Relaxed structures: Pm-3m K3OI(100) on P-43m Cu3VS4(100)

2 cells of K3OI(100) on 2 of Cu3VS4(100), with [01-1] along [011]; the film is strained by +1.6% and +1.6% in the plane and −0.4% along its normal. The learned potential PET-MAD placed the film on the substrate, for up to three pairs of terminations. DFT then relaxed up to 6 Å on each side of the interface, with the rest of the substrate held and the rest of the film rigid, and the same atoms of each slab alone.

The interface (30 Cu, 8 I, 24 K, 8 O, 40 S and 10 V atoms), relaxed in r2SCAN+rVV10:
120
Lattice="5.3421 5.3421 0 -5.3421 5.3421 0 0 0 60.48" pbc="T T F"
Cu 2.665 2.666 7.081
S 1.368 1.368 8.243
S -1.421 3.92 8.215
S 1.411 6.751 8.217
S -1.375 9.304 8.243
Cu -0.009 2.705 9.509
Cu -2.638 5.33 9.508
Cu 2.629 5.346 9.511
Cu 0.004 7.966 9.511
V 2.668 8.008 9.456
V -2.674 8.008 9.561
S 1.396 3.938 10.804
S -1.406 6.737 10.806
S 3.941 6.736 10.765
S 1.395 9.279 10.765
Cu -2.669 2.671 12.169
Cu 2.669 2.674 12.205
S 1.397 1.397 13.585
S -1.397 3.945 13.585
S 3.945 3.945 13.585
S 1.397 6.739 13.585
V -2.671 2.671 14.86
Cu 0 2.671 14.86
V 2.671 2.671 14.86
Cu -2.671 5.342 14.86
Cu 2.671 5.342 14.86
Cu 0 8.013 14.86
S -1.397 1.397 16.134
S -3.945 3.945 16.134
S 1.397 3.945 16.134
S -1.397 6.739 16.134
Cu -2.671 2.671 17.531
Cu 2.671 2.671 17.531
S 1.397 1.397 18.927
S -1.397 3.945 18.927
S 3.945 3.945 18.927
S 1.397 6.739 18.927
V -2.671 2.671 20.202
Cu 0 2.671 20.202
V 2.671 2.671 20.202
Cu -2.671 5.342 20.202
Cu 2.671 5.342 20.202
Cu 0 8.013 20.202
S -1.397 1.397 21.476
S -3.945 3.945 21.476
S 1.397 3.945 21.476
S -1.397 6.739 21.476
Cu -2.671 2.671 22.873
Cu 2.671 2.671 22.873
S 1.397 1.397 24.27
S -1.397 3.945 24.27
S 3.945 3.945 24.27
S 1.397 6.739 24.27
V -2.671 2.671 25.544
Cu 0 2.671 25.544
V 2.671 2.671 25.544
Cu -2.671 5.342 25.544
Cu 2.671 5.342 25.544
Cu 0 8.013 25.544
S -1.397 1.397 26.818
S -3.945 3.945 26.818
S 1.397 3.945 26.818
S -1.397 6.739 26.818
Cu -2.67 2.674 28.2
Cu -2.667 8.014 28.221
S -1.395 3.951 29.589
S -3.933 6.742 29.627
S 1.397 6.743 29.592
S -1.394 9.282 29.625
V -2.664 2.671 30.856
Cu 0.019 2.71 30.865
Cu 2.642 5.331 30.865
Cu -2.632 5.355 30.882
V -2.666 8.015 30.921
Cu -0.006 7.983 30.883
S -1.384 1.393 32.137
S -3.929 3.937 32.166
S 1.411 3.939 32.177
S -1.41 6.76 32.19
Cu -2.643 2.658 33.448
K 0.22 2.619 34.952
K 2.729 5.14 34.954
K -2.619 5.472 34.991
K -0.115 7.973 34.987
O -2.621 2.641 35.246
O -2.62 7.98 35.414
I -5.286 5.306 37.702
I 0.056 5.307 37.706
K -2.61 2.631 37.79
K -2.619 7.983 37.872
O -2.614 2.638 40.409
K 0.058 2.637 40.409
K -2.617 5.309 40.409
K 2.725 5.309 40.409
O -2.614 7.98 40.409
K 0.058 7.979 40.409
K -2.614 2.638 43.027
I -5.287 5.308 43.026
I 0.056 5.308 43.026
K -2.614 7.98 43.027
O -2.614 2.638 45.644
K 0.058 2.637 45.644
K -2.617 5.309 45.644
K 2.725 5.309 45.644
O -2.614 7.98 45.644
K 0.058 7.979 45.644
K -2.614 2.638 48.261
I -5.287 5.308 48.261
I 0.056 5.308 48.261
K -2.614 7.98 48.261
K 0.06 2.635 50.836
K -2.607 5.314 50.84
K 2.735 5.314 50.84
K 0.06 7.977 50.836
O -2.613 2.639 50.901
O -2.613 7.982 50.901
I -5.289 5.309 53.294
I 0.053 5.309 53.294
K -2.613 2.638 53.409
K -2.613 7.981 53.409

The strained slab of Pm-3m K3OI(100) alone (8 I, 24 K and 8 O atoms), relaxed in r2SCAN+rVV10:
40
Lattice="5.3421 5.3421 0 -5.3421 5.3421 0 0 0 32" pbc="T T F"
K -2.607 5.312 6.848
K 2.735 5.312 6.848
K 0.068 2.637 6.851
K 0.068 7.979 6.851
O -2.608 2.638 6.992
O -2.608 7.98 6.992
K -2.607 2.638 9.543
I -5.279 5.307 9.481
I 0.063 5.307 9.481
K -2.607 7.98 9.543
O -2.606 2.638 12.146
K 0.066 2.636 12.145
K -2.609 5.309 12.146
K 2.733 5.309 12.146
O -2.606 7.98 12.146
K 0.066 7.979 12.145
K -2.606 2.638 14.763
I -5.279 5.308 14.763
I 0.064 5.308 14.763
K -2.606 7.98 14.763
O -2.606 2.638 17.38
K 0.066 2.636 17.38
K -2.609 5.309 17.38
K 2.733 5.309 17.38
O -2.606 7.98 17.38
K 0.066 7.979 17.38
K -2.606 2.638 19.998
I -5.279 5.308 19.997
I 0.064 5.308 19.997
K -2.606 7.98 19.998
O -2.605 2.639 22.637
K 0.068 2.634 22.573
K -2.599 5.314 22.576
K 2.743 5.314 22.576
O -2.605 7.981 22.637
K 0.068 7.976 22.573
I -5.281 5.309 25.03
I 0.061 5.309 25.03
K -2.605 2.638 25.145
K -2.605 7.981 25.145

The interface (30 Cu, 8 I, 24 K, 8 O, 40 S and 10 V atoms), relaxed in r2SCAN+rVV10:
120
Lattice="5.3421 5.3421 0 -5.3421 5.3421 0 0 0 60.48" pbc="T T F"
Cu 2.665 2.666 7.212
S -1.421 3.92 8.347
S 1.411 6.751 8.349
S 1.368 1.368 8.375
S -1.375 9.304 8.375
Cu -0.009 2.705 9.64
Cu -2.638 5.33 9.64
Cu 2.629 5.346 9.642
Cu 0.004 7.966 9.643
V 2.668 8.008 9.588
V -2.674 8.008 9.693
S 1.396 3.938 10.936
S -1.406 6.737 10.938
S 3.941 6.736 10.897
S 1.395 9.279 10.897
Cu -2.669 2.671 12.3
Cu 2.669 2.674 12.337
S 1.397 1.397 13.717
S -1.397 3.945 13.717
S 3.945 3.945 13.717
S 1.397 6.739 13.717
V -2.671 2.671 14.991
Cu 0 2.671 14.991
V 2.671 2.671 14.991
Cu -2.671 5.342 14.991
Cu 2.671 5.342 14.991
Cu 0 8.013 14.991
S -1.397 1.397 16.266
S -3.945 3.945 16.266
S 1.397 3.945 16.266
S -1.397 6.739 16.266
Cu -2.671 2.671 17.662
Cu 2.671 2.671 17.662
S 1.397 1.397 19.059
S -1.397 3.945 19.059
S 3.945 3.945 19.059
S 1.397 6.739 19.059
V -2.671 2.671 20.333
Cu 0 2.671 20.333
V 2.671 2.671 20.333
Cu -2.671 5.342 20.333
Cu 2.671 5.342 20.333
Cu 0 8.013 20.333
S -1.397 1.397 21.608
S -3.945 3.945 21.608
S 1.397 3.945 21.608
S -1.397 6.739 21.608
Cu -2.671 2.671 23.004
Cu 2.671 2.671 23.004
S 1.397 1.397 24.401
S -1.397 3.945 24.401
S 3.945 3.945 24.401
S 1.397 6.739 24.401
V -2.671 2.671 25.676
Cu 0 2.671 25.676
V 2.671 2.671 25.676
Cu -2.671 5.342 25.676
Cu 2.671 5.342 25.676
Cu 0 8.013 25.676
S -1.397 1.397 26.95
S -3.945 3.945 26.95
S 1.397 3.945 26.95
S -1.397 6.739 26.95
Cu 2.649 7.991 28.325
Cu 2.699 2.7 28.359
S 1.425 1.428 29.744
S -1.398 3.948 29.669
S 1.386 6.73 29.741
S 3.961 3.963 29.784
V -2.662 2.684 30.955
Cu 0.025 2.748 30.971
Cu -2.599 5.371 30.972
Cu 2.65 5.351 31.043
Cu 0.005 7.993 31.043
V 2.684 2.688 31.064
S -1.353 1.446 32.261
S 1.411 3.941 32.316
S -3.902 3.993 32.26
S -1.406 6.757 32.317
Cu -2.119 3.228 33.364
K 1.418 1.44 34.875
K 1.23 6.59 34.928
I 4.082 4.106 35.251
I -1.236 4.127 35.464
O 1.384 1.408 37.52
O 1.352 6.718 37.516
K -1.293 1.357 37.563
K -4.009 4.072 37.561
K 1.47 4.059 37.621
K -1.307 6.838 37.618
K 1.379 1.402 40.164
I -1.293 4.073 40.164
I 4.049 4.073 40.164
K 1.379 6.744 40.164
K -1.291 1.401 42.781
O 1.38 1.402 42.781
K -3.966 4.074 42.781
K 1.376 4.074 42.781
K -1.291 6.743 42.781
O 1.38 6.745 42.781
K 1.379 1.402 45.399
I -1.293 4.073 45.398
I 4.049 4.073 45.398
K 1.379 6.744 45.399
K -1.291 1.401 48.016
O 1.38 1.402 48.016
K -3.966 4.074 48.016
K 1.376 4.074 48.016
K -1.291 6.743 48.016
O 1.38 6.745 48.016
K 1.373 1.4 50.615
K 1.373 6.742 50.615
I -1.294 4.07 50.683
I 4.048 4.07 50.683
O 1.376 1.401 53.186
O 1.376 6.743 53.186
K -1.287 1.401 53.306
K -3.962 4.077 53.307
K 1.381 4.077 53.307
K -1.287 6.743 53.306

The strained slab of Pm-3m K3OI(100) alone (8 I, 24 K and 8 O atoms), relaxed in r2SCAN+rVV10:
40
Lattice="5.3421 5.3421 0 -5.3421 5.3421 0 0 0 32" pbc="T T F"
K 1.383 1.416 6.876
I -1.289 4.088 6.925
I 4.053 4.088 6.925
K 1.383 6.758 6.876
K -1.287 1.416 9.408
O 1.383 1.417 9.37
K -3.961 4.088 9.409
K 1.382 4.088 9.409
K -1.287 6.758 9.408
O 1.383 6.759 9.37
K 1.383 1.416 11.994
I -1.289 4.086 11.994
I 4.053 4.086 11.994
K 1.383 6.758 11.994
K -1.287 1.415 14.611
O 1.384 1.416 14.611
K -3.962 4.087 14.612
K 1.38 4.087 14.612
K -1.287 6.757 14.611
O 1.384 6.758 14.611
K 1.383 1.416 17.229
I -1.289 4.086 17.229
I 4.053 4.086 17.229
K 1.383 6.758 17.229
K -1.287 1.415 19.846
O 1.384 1.416 19.846
K -3.962 4.087 19.846
K 1.38 4.087 19.846
K -1.287 6.757 19.846
O 1.384 6.758 19.846
K 1.377 1.413 22.446
K 1.377 6.755 22.446
I -1.29 4.083 22.513
I 4.052 4.083 22.513
O 1.38 1.415 25.017
O 1.38 6.757 25.017
K -1.283 1.414 25.136
K -3.958 4.09 25.137
K 1.385 4.09 25.137
K -1.283 6.756 25.136
